Relaxed structures from a DFT study of Fe on Zn's site at the coherent twin boundary on (111) in ZnSe (F-43m)

They can include metastable forms and reference structures, such as a clean host or a free molecule. Learned potentials proposed many of the starting structures, and made any amorphous part.

A guest at one site (FeSe120Zn119, charge +1, net moment 5 μB), relaxed in r2SCAN:
240
Lattice="12.0207 -6.9402 0 0 13.8803 0 0 0 32.7394" pbc="T T T"
Se 6.009 -3.463 2.439
Se 10.025 -3.472 2.438
Se 8.02 -0.004 2.434
Se 10.011 3.468 2.438
Se 0.005 6.935 2.439
Se 4.007 6.947 2.434
Se 8.009 6.935 2.438
Se 12.015 6.937 2.434
Se 2.005 10.417 2.438
Se 4.007 0.034 2.454
Se 2.033 3.453 2.454
Se 5.981 3.453 2.455
Zn 11.994 -4.651 3.279
Zn 8.014 -4.627 3.266
Zn 6.045 -1.167 3.278
Zn 10.025 -1.161 3.268
Fe 4.007 2.313 3.264
Zn 8.041 2.289 3.278
Zn 2.012 5.819 3.278
Zn 6.003 5.819 3.278
Zn 10.009 5.779 3.268
Zn 0 9.253 3.266
Zn 4.007 9.263 3.269
Zn 1.969 12.713 3.278
Se 8.014 -4.627 5.712
Se 12.018 -4.621 5.717
Se 6.007 -1.162 5.717
Se 10.015 -1.155 5.714
Se 4.007 2.314 5.677
Se 8.017 2.319 5.717
Se 1.997 5.783 5.717
Se 6.017 5.783 5.717
Se 10.02 5.785 5.714
Se 0 9.254 5.713
Se 4.007 9.25 5.714
Se 2.007 12.718 5.717
Zn 8.02 -2.318 6.552
Zn 12.011 -2.308 6.555
Zn 1.97 1.137 6.55
Zn 6.045 1.137 6.551
Zn 10.025 1.154 6.552
Zn 8.024 4.632 6.555
Zn 12.015 4.622 6.552
Zn 4.007 4.667 6.55
Zn 2.003 8.104 6.552
Zn 6.012 8.104 6.552
Zn 10.011 8.094 6.552
Zn 4.007 11.556 6.556
Se 10.018 -5.783 8.998
Se 8.014 -2.313 8.998
Se 12.019 -2.312 9
Se 2.008 1.159 8.99
Se 6.006 1.159 8.99
Se 10.017 1.157 8.998
Se 4.007 4.622 8.99
Se 8.016 4.628 9
Se 2.004 8.096 8.998
Se 6.011 8.096 8.998
Se 0.001 11.567 8.998
Se 4.007 11.565 9
Zn 8.014 -4.627 9.828
Zn 12.019 -4.625 9.825
Zn 6.01 -1.159 9.825
Zn 10.015 -1.155 9.829
Zn 4.007 2.313 9.83
Zn 8.016 2.315 9.825
Zn 2.001 5.784 9.825
Zn 6.013 5.784 9.825
Zn 10.02 5.785 9.829
Zn 0 9.254 9.828
Zn 4.007 9.251 9.829
Zn 2.004 12.721 9.825
Se 8.014 -4.627 12.271
Se 2.003 -1.155 12.268
Se 6.011 -1.155 12.268
Se 10.018 -1.157 12.271
Se 0.002 2.312 12.267
Se 4.007 2.313 12.269
Se 8.013 2.312 12.268
Se 2.006 5.783 12.268
Se 6.009 5.783 12.268
Se 10.017 5.783 12.271
Se 0 9.254 12.271
Se 4.007 9.254 12.271
Zn 6.011 -3.469 13.093
Zn 10.018 -3.471 13.093
Zn -0.001 0 13.094
Zn 4.007 -0.001 13.093
Zn 8.015 0 13.094
Zn 2.003 3.471 13.093
Zn 6.012 3.471 13.093
Zn 10.017 3.469 13.093
Zn 0.001 6.94 13.093
Zn 4.007 6.941 13.094
Zn 8.013 6.94 13.093
Zn 2.003 10.411 13.093
Se 6.011 -3.469 15.54
Se 10.018 -3.471 15.54
Se 0 0 15.541
Se 4.007 0 15.54
Se 8.014 0 15.541
Se 2.004 3.47 15.54
Se 6.01 3.47 15.54
Se 10.017 3.47 15.54
Se 0.001 6.94 15.54
Se 4.007 6.94 15.541
Se 8.013 6.94 15.54
Se 2.004 10.411 15.54
Zn 10.017 -5.784 16.36
Zn 4.007 -2.313 16.361
Zn 8.015 -2.314 16.36
Zn 2.004 1.157 16.361
Zn 6.011 1.157 16.361
Zn 10.018 1.156 16.36
Zn 0 4.627 16.361
Zn 4.007 4.627 16.36
Zn 8.014 4.627 16.361
Zn 2.004 8.098 16.36
Zn 6.011 8.098 16.36
Zn 0 11.567 16.36
Se 10.017 -5.784 18.811
Se 4.007 -2.313 18.812
Se 8.014 -2.314 18.811
Se 2.004 1.157 18.812
Se 6.01 1.157 18.811
Se 10.018 1.157 18.811
Se 0 4.627 18.812
Se 4.007 4.627 18.811
Se 8.014 4.627 18.812
Se 2.004 8.097 18.811
Se 6.01 8.097 18.811
Se 0 11.567 18.811
Zn 8.014 -4.627 19.627
Zn 2.003 -1.157 19.627
Zn 6.011 -1.157 19.627
Zn 10.017 -1.157 19.627
Zn 0 2.313 19.627
Zn 4.007 2.313 19.628
Zn 8.014 2.313 19.627
Zn 2.004 5.784 19.627
Zn 6.01 5.784 19.627
Zn 10.017 5.783 19.627
Zn 0 9.253 19.627
Zn 4.007 9.253 19.627
Se 8.014 -4.627 22.082
Se 2.003 -1.156 22.082
Se 6.011 -1.156 22.082
Se 10.017 -1.157 22.082
Se 0 2.313 22.082
Se 4.007 2.313 22.083
Se 8.014 2.313 22.082
Se 2.004 5.783 22.082
Se 6.01 5.783 22.082
Se 10.017 5.783 22.082
Se 0 9.253 22.082
Se 4.007 9.253 22.082
Zn 6.01 -3.47 22.899
Zn 10.018 -3.47 22.899
Zn 0 0 22.901
Zn 4.007 0 22.899
Zn 8.014 0 22.901
Zn 2.003 3.47 22.899
Zn 6.011 3.47 22.899
Zn 10.017 3.47 22.899
Zn 0 6.94 22.899
Zn 4.007 6.941 22.901
Zn 8.014 6.94 22.899
Zn 2.004 10.41 22.899
Se 6.01 -3.47 25.364
Se 10.018 -3.47 25.364
Se 4.007 0 25.365
Se 8.015 -0.001 25.366
Se 2.003 3.47 25.365
Se 6.011 3.47 25.365
Se 10.017 3.47 25.364
Se 0 6.94 25.364
Se 4.007 6.942 25.366
Se 8.014 6.94 25.364
Se 2.004 10.411 25.364
Se -0.001 13.88 25.366
Zn 8.014 -4.627 26.172
Zn 2.003 -1.157 26.174
Zn 6.011 -1.157 26.174
Zn 10.019 -1.158 26.175
Zn 0 2.313 26.174
Zn 4.007 2.313 26.172
Zn 8.014 2.313 26.174
Zn 2.003 5.784 26.174
Zn 6.011 5.784 26.174
Zn 10.015 5.782 26.175
Zn 0 9.254 26.172
Zn 4.007 9.256 26.175
Se 8.014 -4.627 28.633
Se 12.019 -4.627 28.637
Se 6.012 -1.158 28.637
Se 10.021 -1.159 28.639
Se 4.007 2.313 28.637
Se 8.015 2.313 28.637
Se 2.003 5.785 28.637
Se 6.011 5.785 28.637
Se 10.013 5.781 28.639
Se 0 9.254 28.633
Se 4.007 9.258 28.639
Se 2.002 12.723 28.637
Zn 4.007 -2.309 29.445
Zn 8.017 -2.315 29.441
Zn 2.002 1.156 29.434
Zn 6.012 1.156 29.434
Zn 10.02 1.155 29.44
Zn 0.004 4.625 29.445
Zn 4.007 4.628 29.434
Zn 8.01 4.625 29.445
Zn 12.018 4.625 29.441
Zn 2.004 8.1 29.441
Zn 6.011 8.1 29.441
Zn 10.014 8.095 29.44
Se 4.007 -2.308 31.917
Se 8.019 -2.316 31.905
Se 1.997 1.153 31.907
Se 6.017 1.153 31.907
Se 10.023 1.154 31.905
Se 0.005 4.624 31.917
Se 4.007 4.635 31.907
Se 8.009 4.624 31.917
Se 12.016 4.624 31.905
Se 2.004 8.103 31.905
Se 6.011 8.103 31.905
Se 10.012 8.094 31.905
Zn 6.016 -3.466 32.717
Zn 10.018 -3.477 32.717
Zn 4.007 0.009 32.685
Zn 8.026 -0.007 32.712
Zn 2.011 3.466 32.685
Zn 6.003 3.466 32.685
Zn 10.017 3.463 32.717
Zn 0.006 6.943 32.717
Zn 8.008 6.943 32.717
Zn 12.009 6.933 32.711
Zn 4.007 6.954 32.711
Zn 1.998 10.414 32.717

A guest at one site (FeSe120Zn119, charge +1, net moment 5 μB), relaxed in r2SCAN:
240
Lattice="12.0207 -6.9402 0 0 13.8803 0 0 0 32.7394" pbc="T T T"
Zn 6.018 -3.474 -0.002
Zn 10.025 -3.435 0.007
Zn 4.033 -0.024 0.007
Zn 1.996 3.505 0.008
Zn 6.003 3.466 -0.002
Zn 9.983 3.459 0.007
Zn 0 6.949 -0.002
Zn 7.988 6.916 0.007
Zn 2.038 10.4 0.007
Se 6.008 -3.468 2.444
Se 10.011 -3.47 2.446
Se 0 0 2.406
Se 4.01 0.006 2.446
Se 8.014 0 2.441
Se 2.01 3.47 2.446
Se 6.014 3.472 2.444
Se 10.021 3.465 2.446
Se 0 6.937 2.443
Se 4.007 6.94 2.441
Se 8.011 6.946 2.446
Se 2 10.405 2.446
Zn 8.004 -4.621 3.279
Zn 2.038 -1.176 3.274
Zn 6.018 -1.159 3.275
Zn 10.016 -1.149 3.275
Zn 4.017 2.319 3.279
Zn 8.009 2.309 3.275
Zn 0 2.352 3.274
Zn 2.005 5.791 3.275
Zn 6.004 5.781 3.275
Zn 9.984 5.764 3.274
Zn 0 9.242 3.279
Zn 4.013 9.249 3.275
Se 8.011 -4.625 5.718
Se 1.997 -1.153 5.708
Se 6.009 -1.154 5.716
Se 10.016 -1.159 5.716
Se 0 2.306 5.708
Se 4.01 2.315 5.718
Se 8.017 2.314 5.716
Se 2.005 5.781 5.716
Se 6.012 5.786 5.716
Se 10.024 5.787 5.708
Se 0 9.25 5.718
Se 4.005 9.254 5.716
Zn 10.012 -5.78 6.548
Zn 4.007 -2.313 6.544
Zn 2.009 1.16 6.548
Zn 0 4.627 6.544
Zn 8.014 4.627 6.544
Zn 0 11.561 6.548
Zn 8.012 -2.312 6.551
Zn 6.013 1.158 6.551
Zn 10.017 1.154 6.551
Zn 4.009 4.629 6.551
Zn 2.004 8.094 6.551
Zn 6.008 8.098 6.551
Se 10.018 -5.784 8.995
Se 4.005 -2.312 8.993
Se 8.013 -2.313 8.999
Se 2.004 1.157 8.995
Se 6.011 1.157 8.999
Se 10.018 1.156 8.999
Se 0 4.624 8.993
Se 4.008 4.627 8.999
Se 8.016 4.628 8.993
Se 2.004 8.096 8.999
Se 6.01 8.098 8.999
Se 0 11.567 8.995
Zn 8.014 -4.626 9.823
Zn 2.003 -1.156 9.823
Zn 6.009 -1.156 9.823
Zn 10.018 -1.158 9.823
Zn 0 2.313 9.823
Zn 4.008 2.314 9.823
Zn 8.015 2.315 9.823
Zn 2.003 5.782 9.823
Zn 6.012 5.784 9.823
Zn 10.018 5.784 9.823
Zn 0 9.253 9.823
Zn 4.006 9.255 9.823
Se 8.015 -4.627 12.269
Se 2.004 -1.157 12.269
Se 6.01 -1.157 12.269
Se 10.018 -1.157 12.269
Se 0 2.313 12.269
Se 4.007 2.313 12.269
Se 8.014 2.314 12.269
Se 2.003 5.783 12.269
Se 6.011 5.783 12.269
Se 10.018 5.784 12.269
Se 0 9.254 12.269
Se 4.007 9.254 12.269
Zn 6.011 -3.47 13.089
Zn 10.018 -3.47 13.089
Zn 0 0 13.089
Zn 4.007 0 13.089
Zn 8.014 0 13.088
Zn 2.004 3.47 13.089
Zn 6.01 3.47 13.089
Zn 10.017 3.47 13.089
Zn 0 6.941 13.089
Zn 4.007 6.94 13.088
Zn 8.014 6.94 13.089
Zn 2.004 10.41 13.089
Se 6.011 -3.47 15.54
Se 10.018 -3.47 15.54
Se 0 0 15.54
Se 4.007 0 15.54
Se 8.014 0 15.539
Se 2.004 3.47 15.54
Se 6.01 3.47 15.54
Se 10.017 3.47 15.54
Se 0 6.94 15.54
Se 4.007 6.94 15.539
Se 8.014 6.94 15.54
Se 2.004 10.41 15.54
Zn 10.017 -5.784 16.356
Zn 4.007 -2.313 16.356
Zn 8.014 -2.313 16.356
Zn 2.004 1.157 16.356
Zn 6.011 1.156 16.356
Zn 10.017 1.157 16.356
Zn 0 4.627 16.356
Zn 4.007 4.627 16.356
Zn 8.014 4.627 16.356
Zn 2.004 8.097 16.356
Zn 6.01 8.097 16.356
Zn 0 11.567 16.356
Se 10.018 -5.784 18.811
Se 4.007 -2.313 18.811
Se 8.014 -2.313 18.811
Se 2.003 1.157 18.811
Se 6.011 1.156 18.811
Se 10.017 1.157 18.811
Se 0 4.627 18.811
Se 4.007 4.627 18.811
Se 8.014 4.627 18.811
Se 2.004 8.097 18.811
Se 6.01 8.097 18.811
Se 0 11.567 18.811
Zn 8.014 -4.627 19.622
Zn 2.004 -1.157 19.623
Zn 6.01 -1.157 19.623
Zn 10.018 -1.157 19.623
Zn 0 2.313 19.622
Zn 4.007 2.313 19.622
Zn 8.014 2.314 19.623
Zn 2.003 5.783 19.623
Zn 6.011 5.783 19.623
Zn 10.017 5.783 19.623
Zn 0 9.253 19.622
Zn 4.007 9.254 19.623
Se 8.014 -4.627 22.081
Se 2.004 -1.157 22.082
Se 6.01 -1.158 22.082
Se 10.018 -1.156 22.082
Se 0 2.314 22.082
Se 4.006 2.313 22.082
Se 8.013 2.314 22.082
Se 2.003 5.784 22.082
Se 6.011 5.783 22.082
Se 10.017 5.783 22.082
Se 0 9.254 22.081
Se 4.008 9.254 22.082
Zn 6.012 -3.471 22.896
Zn 10.017 -3.47 22.895
Zn 0 0 22.893
Zn 4.007 0 22.895
Zn 8.014 0 22.893
Zn 2.004 3.47 22.895
Zn 6.009 3.469 22.896
Zn 10.017 3.47 22.895
Zn 0 6.942 22.896
Zn 4.007 6.94 22.893
Zn 8.013 6.94 22.895
Zn 2.003 10.41 22.895
Se 6.014 -3.472 25.366
Se 10.017 -3.468 25.365
Se 0 0 25.365
Se 4.008 -0.001 25.365
Se 8.014 0 25.362
Se 2.004 3.472 25.365
Se 6.006 3.468 25.366
Se 10.016 3.469 25.365
Se 0 6.945 25.366
Se 4.007 6.94 25.361
Se 8.012 6.939 25.365
Se 2.005 10.409 25.365
Zn 8.018 -4.629 26.175
Zn 2.005 -1.158 26.163
Zn 6.013 -1.158 26.17
Zn 10.017 -1.153 26.17
Zn 0 2.315 26.163
Zn 4.003 2.311 26.175
Zn 8.011 2.312 26.17
Zn 2.004 5.787 26.17
Zn 6.007 5.782 26.17
Zn 10.016 5.783 26.163
Zn 0 9.258 26.174
Zn 4.01 9.252 26.17
Se 8.018 -4.629 28.645
Se 2.011 -1.161 28.636
Se 6.015 -1.16 28.634
Se 10.018 -1.151 28.634
Se 0 2.321 28.635
Se 4.002 2.311 28.646
Se 8.009 2.311 28.634
Se 2.003 5.789 28.634
Se 6.006 5.78 28.634
Se 10.01 5.779 28.635
Se 0 9.259 28.646
Se 4.012 9.251 28.634
Zn 10.025 -5.788 29.412
Zn 4.019 -2.321 29.44
Zn 8.02 -2.31 29.446
Zn 6.01 1.15 29.446
Zn 1.996 1.152 29.412
Zn 10.012 1.161 29.446
Zn 0 4.641 29.44
Zn 4.001 4.63 29.446
Zn 8.002 4.62 29.44
Zn 2.009 8.101 29.446
Zn 6.011 8.09 29.446
Zn 0 11.576 29.412
Se 10.047 -5.8 31.922
Se 4.013 -2.317 31.902
Se 8.019 -2.318 31.907
Se 1.974 1.14 31.922
Se 6.004 1.155 31.907
Se 10.019 1.163 31.906
Se 0 4.634 31.902
Se 4.002 4.622 31.906
Se 8.008 4.623 31.902
Se 2.002 8.104 31.907
Se 6.017 8.095 31.907
Se 0 11.601 31.922
Fe 0 0 32.73
Zn 8.014 0 32.734
Zn 4.007 6.94 32.734
